Relaxed structures: I4/mmm In(101) on Pnma NiSi(111)

8 cells of In(101) on 2 of NiSi(111), with [11-1] along [01-1]; the film is strained by +2.1% and −2.5% in the plane and +0.6% along its normal. The learned potential PET-MAD placed the film on the substrate, for up to three pairs of terminations. DFT then relaxed up to 6 Å on each side of the interface, with the rest of the substrate held and the rest of the film rigid, and the same atoms of each slab alone.

The interface (In40Ni40Si40), relaxed in r2SCAN+rVV10:
120
Lattice="-1.8169 6.2264 0 -10.3782 -6.2264 0 0 0 38.4" pbc="T T F"
Si -7.297 -3.519 7.369
Si -3.016 2.707 7.369
Si -9.075 -0.509 7.538
Si -2.977 -0.509 7.538
Si -11.414 0.235 7.549
Si -5.316 0.235 7.549
Ni -7.481 1.145 7.561
Ni -1.384 1.145 7.561
Ni -6.854 -1.359 7.81
Ni -2.573 4.868 7.81
Si -11.106 -2.794 7.94
Si -5.008 -2.794 7.94
Ni -8.95 -2.517 8.677
Ni -4.67 3.71 8.677
Ni -9.808 1.225 8.998
Ni -3.71 1.226 8.998
Si -7.549 1.576 9.742
Si -1.451 1.576 9.742
Ni -11.955 0.023 9.91
Ni -5.857 0.023 9.91
Si -7.253 -1.756 10.057
Si -9.698 -0.771 10.092
Si -3.6 -0.771 10.092
Si -2.973 4.47 10.057
Ni -11.099 -2.508 10.308
Ni -5.002 -2.508 10.308
Si -9.395 -4.035 10.455
Si -5.114 2.192 10.455
Ni -7.161 -3.737 11.227
Ni -2.88 2.489 11.227
Ni -8.01 0.007 11.462
Ni -1.912 0.007 11.462
Si -10.043 -5.916 12.19
Si -5.763 0.31 12.19
Ni -10.151 -1.217 12.401
Ni -4.054 -1.217 12.401
Si -5.462 -2.981 12.544
Si -1.182 3.246 12.544
Si -7.903 -1.977 12.603
Si -3.622 4.249 12.603
Ni -9.312 -3.74 12.746
Ni -5.031 2.486 12.746
Si -9.42 0.959 12.958
Si -3.322 0.959 12.958
Ni -7.169 1.256 13.686
Ni -1.069 1.259 13.687
Ni -6.192 -1.227 13.945
Ni -1.913 5.004 13.939
Si -10.043 -0.92 14.684
Si -3.942 -0.914 14.682
Ni -8.338 -2.45 14.887
Ni -4.056 3.779 14.88
Si -9.743 -4.21 15.043
Si -5.462 2.016 15.039
Si -6.103 -3.222 15.095
Si -1.816 3.014 15.096
Ni -9.316 1.242 15.248
Ni -3.216 1.251 15.242
Si -7.596 -0.276 15.446
Si -1.5 -0.27 15.443
Ni -11.455 0.026 16.175
Ni -5.352 0.027 16.18
Ni -10.491 -2.46 16.42
Ni -4.401 -2.462 16.403
Si -8.22 -2.127 17.178
Si -3.935 4.102 17.159
Ni -6.488 -3.642 17.382
Ni -2.2 2.592 17.373
Si -10.365 -4.431 17.606
Si -9.767 0.823 17.57
Si -3.662 0.842 17.561
Si -6.087 1.803 17.599
Ni -7.531 0.066 17.698
Ni -1.434 0.071 17.698
Si -5.803 -1.482 17.939
Si -1.512 4.748 17.955
Ni -3.644 -1.192 18.524
Ni -9.725 -1.196 18.575
Ni -4.388 2.625 18.84
Ni -8.665 -3.621 18.85
In -8.211 1.734 19.985
In -2.14 1.757 19.993
In -7.579 -1.313 20.221
In -3.334 4.928 20.155
In -10.99 0.41 20.317
In -4.919 0.437 20.274
In -10.269 -2.706 20.683
In -6.029 3.572 20.655
In -6.891 0.973 22.872
In -2.174 5.665 22.913
In -8.324 -4.427 23.043
In -6.129 -2.148 23.047
In -3.622 0.158 23.018
In -1.388 2.472 23.139
In -9.287 -1.269 23.176
In -4.445 3.321 23.19
In -10.61 -5.022 25.783
In -8.242 -2.687 25.783
In -11.518 -1.909 25.783
In -2.599 -1.13 25.783
In -5.875 -0.352 25.783
In -9.151 0.426 25.783
In -3.507 1.983 25.783
In -6.783 2.761 25.783
In -6.843 -3.977 28.418
In -10.119 -3.199 28.418
In -4.475 -1.642 28.418
In -7.751 -0.864 28.418
In -11.027 -0.086 28.418
In -2.108 0.693 28.418
In -5.384 1.471 28.418
In -3.017 3.806 28.418
In -8.702 -4.469 31.119
In -6.335 -2.134 31.119
In -9.611 -1.356 31.119
In -3.967 0.201 31.119
In -7.243 0.979 31.119
In -1.6 2.536 31.119
In -4.876 3.314 31.119
In -2.508 5.649 31.119

The strained slab of I4/mmm In(101) alone (In40), relaxed in r2SCAN+rVV10:
40
Lattice="-1.8169 6.2264 0 -10.3782 -6.2264 0 0 0 24" pbc="T T F"
In -9.765 -3.156 6.666
In -4.119 -1.598 6.669
In -7.395 -0.82 6.673
In -10.669 -0.042 6.672
In -1.757 0.736 6.666
In -5.031 1.517 6.665
In -8.305 2.295 6.666
In -2.656 3.853 6.67
In -8.284 -4.438 9.372
In -5.917 -2.098 9.374
In -9.192 -1.327 9.374
In -3.555 0.235 9.371
In -6.827 1.02 9.372
In -1.183 2.565 9.371
In -4.453 3.349 9.371
In -2.091 5.684 9.375
In -10.088 -4.924 11.999
In -7.721 -2.589 11.999
In -10.997 -1.811 11.999
In -2.077 -1.033 11.999
In -5.353 -0.254 11.999
In -8.629 0.524 11.999
In -2.986 2.081 11.999
In -6.262 2.859 11.999
In -9.597 -3.101 14.634
In -3.954 -1.544 14.634
In -7.23 -0.766 14.634
In -10.506 0.012 14.634
In -1.587 0.79 14.634
In -4.863 1.569 14.634
In -8.138 2.347 14.634
In -2.495 3.904 14.634
In -8.181 -4.371 17.335
In -5.813 -2.036 17.335
In -9.089 -1.258 17.335
In -3.446 0.299 17.335
In -6.722 1.077 17.335
In -1.078 2.634 17.335
In -4.354 3.412 17.335
In -1.987 5.747 17.335

The interface (In40Ni40Si40), relaxed in r2SCAN+rVV10:
120
Lattice="-1.8169 6.2264 0 -10.3782 -6.2264 0 0 0 38.4" pbc="T T F"
Ni -9.456 0.942 7.21
Ni -3.358 0.942 7.21
Si -7.289 1.406 7.5
Si -1.191 1.406 7.5
Si -9.49 -1.181 7.686
Si -3.392 -1.181 7.686
Si -7.159 -1.802 7.829
Ni -11.68 -0.158 7.819
Ni -5.582 -0.158 7.819
Si -2.879 4.424 7.829
Ni -11.074 -2.674 8.081
Ni -4.977 -2.674 8.081
Si -9.272 -4.088 8.156
Si -4.991 2.139 8.156
Ni -7.065 -3.776 9.017
Ni -2.784 2.45 9.017
Ni -7.956 -0.041 9.227
Ni -1.859 -0.041 9.227
Si -10.022 -5.918 9.978
Si -5.741 0.308 9.978
Ni -10.119 -1.226 10.124
Ni -4.021 -1.226 10.124
Si -5.419 -2.979 10.336
Si -7.876 -2.02 10.34
Si -1.138 3.247 10.336
Si -3.595 4.207 10.34
Ni -9.286 -3.768 10.508
Ni -5.005 2.459 10.508
Si -9.393 0.918 10.698
Si -3.295 0.918 10.698
Ni -7.161 1.245 11.452
Ni -1.063 1.245 11.452
Ni -6.186 -1.236 11.715
Ni -1.905 4.991 11.715
Si -10.043 -0.939 12.423
Si -3.946 -0.939 12.423
Ni -8.334 -2.466 12.634
Ni -4.054 3.76 12.634
Si -9.743 -4.23 12.777
Si -6.086 -3.226 12.836
Si -5.462 1.997 12.777
Si -1.805 3 12.836
Ni -9.312 1.237 12.98
Ni -3.214 1.237 12.98
Si -7.603 -0.291 13.191
Si -1.505 -0.291 13.191
Ni -11.45 0.012 13.913
Ni -5.354 0.011 13.916
Ni -10.472 -2.472 14.166
Ni -4.381 -2.47 14.168
Si -8.229 -2.159 14.928
Si -3.955 4.06 14.932
Ni -6.531 -3.702 15.115
Ni -2.254 2.517 15.109
Si -10.384 -4.462 15.308
Si -9.758 0.765 15.283
Si -3.661 0.756 15.289
Si -6.101 1.766 15.31
Ni -7.507 0.011 15.472
Ni -1.407 0.007 15.474
Si -1.514 4.693 15.642
Si -5.79 -1.524 15.663
Ni -9.649 -1.234 16.434
Ni -3.547 -1.239 16.448
Ni -8.716 -3.698 16.652
Ni -4.433 2.516 16.661
Si -6.49 -3.373 17.422
Si -2.207 2.853 17.413
Ni -6.559 1.376 17.596
Ni -0.456 1.385 17.593
Si -8.042 -0.257 17.837
Si -1.938 -0.245 17.836
Si -10.422 0.543 17.804
Si -4.322 0.541 17.829
Ni -1.534 5.086 17.844
Ni -5.806 -1.152 17.881
Si -10.203 -2.711 18.204
Si -5.923 3.499 18.209
Ni -8.017 -2.322 18.68
Ni -3.74 3.91 18.66
In -7.861 -4.407 20.287
In -6.601 1.293 20.305
In -0.507 1.342 20.304
In -3.597 1.861 20.334
In -1.824 4.44 20.418
In -6.107 -1.839 20.473
In -9.246 -1.13 20.598
In -3.151 -1.113 20.556
In -8.914 -5.044 23.145
In -7.129 -0.152 23.134
In -4.971 2.33 23.117
In -6.26 -3.295 23.214
In -1.783 2.009 23.18
In -2.578 5.163 23.237
In -9.789 -2.026 23.351
In -3.993 -0.759 23.353
In -10.13 -3.952 25.922
In -4.487 -2.396 25.922
In -7.763 -1.617 25.922
In -11.039 -0.839 25.922
In -2.119 -0.061 25.922
In -5.396 0.718 25.922
In -8.671 1.496 25.922
In -3.028 3.053 25.922
In -8.254 -3.44 28.557
In -5.886 -1.105 28.557
In -9.162 -0.327 28.557
In -0.243 0.451 28.557
In -3.519 1.229 28.557
In -6.795 2.008 28.557
In -1.151 3.564 28.557
In -4.427 4.343 28.557
In -6.395 -2.948 31.258
In -9.671 -2.17 31.258
In -4.027 -0.614 31.258
In -7.303 0.165 31.258
In -10.579 0.943 31.258
In -1.66 1.721 31.258
In -4.936 2.5 31.258
In -2.568 4.834 31.258

The interface (In40Ni40Si40), relaxed in r2SCAN+rVV10:
120
Lattice="-1.8169 6.2264 0 -10.3782 -6.2264 0 0 0 38.4" pbc="T T F"
Ni -8.777 -2.72 7.024
Ni -4.497 3.507 7.024
Ni -9.526 1.095 7.42
Ni -3.429 1.095 7.42
Si -7.372 1.474 7.783
Si -1.274 1.474 7.783
Si -7.139 -1.815 8.138
Si -9.616 -0.974 8.083
Si -3.518 -0.974 8.083
Si -2.858 4.412 8.138
Ni -11.773 -0.115 8.151
Ni -5.676 -0.114 8.151
Ni -11.08 -2.628 8.439
Ni -4.982 -2.628 8.439
Si -9.352 -4.158 8.575
Si -5.072 2.069 8.575
Ni -7.066 -3.778 9.376
Ni -2.785 2.448 9.376
Ni -7.985 -0.042 9.504
Ni -1.888 -0.042 9.504
Si -10.041 -5.943 10.341
Si -5.761 0.284 10.341
Ni -10.118 -1.222 10.48
Ni -4.02 -1.222 10.48
Si -5.418 -2.979 10.676
Si -7.874 -2.006 10.669
Si -1.138 3.248 10.676
Si -3.593 4.221 10.669
Ni -9.283 -3.766 10.849
Ni -5.003 2.46 10.849
Si -9.387 0.916 11.039
Si -3.289 0.916 11.039
Ni -7.167 1.246 11.795
Ni -1.069 1.246 11.795
Ni -6.188 -1.239 12.063
Ni -1.907 4.987 12.063
Si -10.043 -0.939 12.769
Si -3.946 -0.939 12.769
Ni -8.334 -2.466 12.98
Ni -4.054 3.76 12.98
Si -9.743 -4.23 13.123
Si -5.462 1.997 13.123
Si -6.086 -3.226 13.182
Si -1.805 3 13.182
Ni -9.312 1.237 13.325
Ni -3.214 1.237 13.325
Si -7.611 -0.299 13.546
Si -1.512 -0.298 13.55
Ni -11.456 0.003 14.262
Ni -5.359 0.001 14.26
Ni -10.475 -2.469 14.523
Ni -4.375 -2.465 14.524
Si -8.221 -2.179 15.278
Si -3.941 4.051 15.279
Ni -6.517 -3.71 15.447
Ni -2.237 2.518 15.453
Si -9.74 0.743 15.611
Si -3.642 0.742 15.609
Si -10.356 -4.46 15.666
Si -6.074 1.763 15.655
Ni -7.483 0.001 15.814
Ni -1.386 0.004 15.821
Si -1.502 4.685 16.046
Si -5.781 -1.545 16.053
Ni -9.605 -1.235 16.785
Ni -3.505 -1.232 16.796
Ni -8.634 -3.732 17.015
Ni -4.356 2.499 17.009
Si -6.433 -3.428 17.77
Si -2.159 2.798 17.785
Ni -10.746 -4.899 17.936
Ni -6.468 1.329 17.921
Si -7.942 -0.332 18.145
Si -1.836 -0.342 18.165
Si -10.334 0.516 18.178
Si -4.244 0.521 18.16
Ni -11.84 -1.199 18.286
Ni -5.757 -1.198 18.299
Si -10.128 -2.76 18.477
Si -5.851 3.463 18.478
In -7.729 -2.282 20.105
In -3.42 3.987 20.152
In -10.42 -4.777 20.625
In -2.991 0.993 20.645
In -6.074 1.175 20.565
In -9.071 0.981 20.689
In -4.768 -1.758 20.911
In -10.887 -1.527 20.858
In -6.731 -2.926 23.227
In -2.875 4.747 23.207
In -5.282 2.583 23.341
In -9.054 -5.361 23.411
In -7.522 0.161 23.356
In -9.839 -2.217 23.513
In -4.22 -0.44 23.527
In -1.848 1.712 23.48
In -8.443 -3.395 26.094
In -6.076 -1.061 26.094
In -9.352 -0.282 26.094
In -0.432 0.496 26.094
In -3.708 1.274 26.094
In -6.984 2.053 26.094
In -1.341 3.609 26.094
In -4.617 4.388 26.094
In -10.32 -3.907 28.729
In -4.677 -2.351 28.729
In -7.952 -1.572 28.729
In -11.229 -0.794 28.729
In -2.309 -0.016 28.729
In -5.585 0.763 28.729
In -8.861 1.541 28.729
In -3.218 3.097 28.729
In -8.903 -5.177 31.429
In -6.536 -2.842 31.429
In -9.812 -2.064 31.429
In -4.168 -0.508 31.429
In -7.444 0.271 31.429
In -1.801 1.827 31.429
In -5.077 2.606 31.429
In -2.709 4.941 31.429
